Relaxed structures from a DFT study of CH3C(C)CHC adsorbed on Ru(0001)

They can include metastable forms and reference structures, such as a clean host or a free molecule. Learned potentials proposed many of the starting structures, and made any amorphous part.

A slab (C5H4Ru64), relaxed in rev-vdW-DF2 with the first 32 atoms held:
73
Lattice="10.8425 0 0 -5.4212 9.3898 0 0 0 25" pbc="T T F"
Ru 0 1.565 6
Ru 2.711 1.565 6
Ru 5.421 1.565 6
Ru 8.132 1.565 6
Ru -1.355 3.912 6
Ru 1.355 3.912 6
Ru 4.066 3.912 6
Ru 6.777 3.912 6
Ru -2.711 6.26 6
Ru 0 6.26 6
Ru 2.711 6.26 6
Ru 5.421 6.26 6
Ru -4.066 8.607 6
Ru -1.355 8.607 6
Ru 1.355 8.607 6
Ru 4.066 8.607 6
Ru 1.355 0.783 8.138
Ru 4.066 0.783 8.138
Ru 6.777 0.783 8.138
Ru 9.487 0.783 8.138
Ru 0 3.13 8.138
Ru 2.711 3.13 8.138
Ru 5.421 3.13 8.138
Ru 8.132 3.13 8.138
Ru -1.355 5.477 8.138
Ru 1.355 5.477 8.138
Ru 4.066 5.477 8.138
Ru 6.777 5.477 8.138
Ru -2.711 7.825 8.138
Ru 0 7.825 8.138
Ru 2.711 7.825 8.138
Ru 5.421 7.825 8.138
Ru 5.423 6.227 10.234
Ru 4.069 8.595 10.246
Ru 0.007 1.579 10.267
Ru 2.722 1.56 10.275
Ru 5.426 1.57 10.273
Ru 8.131 1.558 10.275
Ru -1.352 3.912 10.272
Ru 1.364 3.913 10.271
Ru 4.068 3.897 10.271
Ru 6.788 3.897 10.271
Ru -2.709 6.267 10.277
Ru 0.006 6.26 10.272
Ru 2.716 6.27 10.274
Ru -4.054 8.597 10.25
Ru -1.359 8.605 10.284
Ru 1.377 8.599 10.283
Ru 4.104 0.799 12.334
Ru 6.745 0.794 12.334
Ru 2.71 3.131 12.33
Ru 5.427 3.139 12.33
Ru 8.139 3.133 12.33
Ru 0.006 3.173 12.328
Ru 4.068 5.437 12.325
Ru 6.773 5.435 12.326
Ru -1.365 5.5 12.336
Ru 1.368 5.501 12.337
Ru 0.004 7.823 12.339
Ru 9.504 0.849 12.379
Ru 1.347 0.856 12.384
Ru 5.422 7.747 12.368
Ru -2.677 7.827 12.447
Ru 2.686 7.825 12.454
C -4.099 8.59 13.647
C 4.111 8.592 13.654
C 0.735 0.159 14.521
C 10.1 0.153 14.557
H 1.296 0.699 15.292
H 8.278 0.81 15.502
C 9.361 0.827 15.679
H 9.681 1.873 15.798
H 9.567 0.301 16.628

A slab (C5H4Ru64), relaxed in rev-vdW-DF2 with the first 32 atoms held:
73
Lattice="10.8425 0 0 -5.4212 9.3898 0 0 0 25" pbc="T T F"
Ru 0 1.565 6
Ru 2.711 1.565 6
Ru 5.421 1.565 6
Ru 8.132 1.565 6
Ru -1.355 3.912 6
Ru 1.355 3.912 6
Ru 4.066 3.912 6
Ru 6.777 3.912 6
Ru -2.711 6.26 6
Ru 0 6.26 6
Ru 2.711 6.26 6
Ru 5.421 6.26 6
Ru -4.066 8.607 6
Ru -1.355 8.607 6
Ru 1.355 8.607 6
Ru 4.066 8.607 6
Ru 1.355 0.783 8.138
Ru 4.066 0.783 8.138
Ru 6.777 0.783 8.138
Ru 9.487 0.783 8.138
Ru 0 3.13 8.138
Ru 2.711 3.13 8.138
Ru 5.421 3.13 8.138
Ru 8.132 3.13 8.138
Ru -1.355 5.477 8.138
Ru 1.355 5.477 8.138
Ru 4.066 5.477 8.138
Ru 6.777 5.477 8.138
Ru -2.711 7.825 8.138
Ru 0 7.825 8.138
Ru 2.711 7.825 8.138
Ru 5.421 7.825 8.138
Ru 0.006 1.561 10.263
Ru 2.721 1.571 10.277
Ru 5.423 1.557 10.267
Ru 8.138 1.562 10.266
Ru -1.35 3.909 10.266
Ru 1.37 3.905 10.263
Ru 4.066 3.909 10.264
Ru 6.776 3.912 10.279
Ru -2.703 6.263 10.265
Ru 0.003 6.257 10.266
Ru 2.717 6.256 10.28
Ru 5.424 6.261 10.265
Ru -4.066 8.595 10.278
Ru -1.339 8.599 10.271
Ru 1.36 8.607 10.267
Ru 4.08 8.598 10.264
Ru 4.07 0.738 12.327
Ru 1.356 0.784 12.334
Ru 6.782 0.796 12.33
Ru 9.503 0.762 12.329
Ru 0.025 3.127 12.326
Ru 8.119 3.138 12.336
Ru -1.362 5.466 12.33
Ru 1.311 5.502 12.323
Ru -2.67 7.844 12.327
Ru 0.022 7.813 12.328
Ru 2.667 7.851 12.326
Ru 2.647 3.07 12.408
Ru 5.508 3.065 12.399
Ru 6.882 5.433 12.396
Ru 5.441 7.915 12.411
Ru 3.984 5.524 12.469
C 4.12 3.762 13.617
C 5.593 6.294 13.609
C 4.636 5.965 14.618
C 3.917 4.73 14.658
H 4.282 6.76 15.287
H 2.104 3.794 15.363
C 2.828 4.553 15.683
H 2.297 5.496 15.88
H 3.287 4.216 16.628
